Relaxed crystal structures

Ca3Ga2Si3O12 (Ia-3d), relaxed in HSE06:
{"group": "Ia-3d", "cell": {"a": 11.991}, "sites": [["Ca", "24c", 0.125, 0, 0.25], ["Ga", "16a", 0, 0, 0], ["Si", "24d", 0.375, 0, 0.25], ["O", "96h", 0.0388, 0.0472, 0.6543]]}

Ca3Ga3TaSi2O14 (P321), relaxed in HSE06:
{"group": "P321", "cell": {"a": 8.131, "c": 4.981}, "sites": [["Ca", "3e", 0.4223, 0, 0], ["Ga", "3f", 0.7436, 0, 0.5], ["Ta", "1a", 0, 0, 0], ["Si", "2d", "1/3", "2/3", 0.5508], ["O", "2d", "1/3", "2/3", 0.2309], ["O", "6g", 0.086, 0.2244, 0.2353], ["O", "6g", 0.1551, 0.6773, 0.6888]]}

NaGaSi2O6 (C2/c), relaxed in HSE06:
{"group": "C2/c", "cell": {"a": 9.602, "b": 8.72, "c": 5.288, "beta": 107.98}, "sites": [["Na", "4e", 0, 0.2014, 0.25], ["Ga", "4e", 0, 0.5988, 0.25], ["Si", "8f", 0.2093, 0.0909, 0.768], ["O", "8f", 0.112, 0.422, 0.1329], ["O", "8f", 0.1407, 0.258, 0.6997], ["O", "8f", 0.1485, 0.008, 0.9906]]}
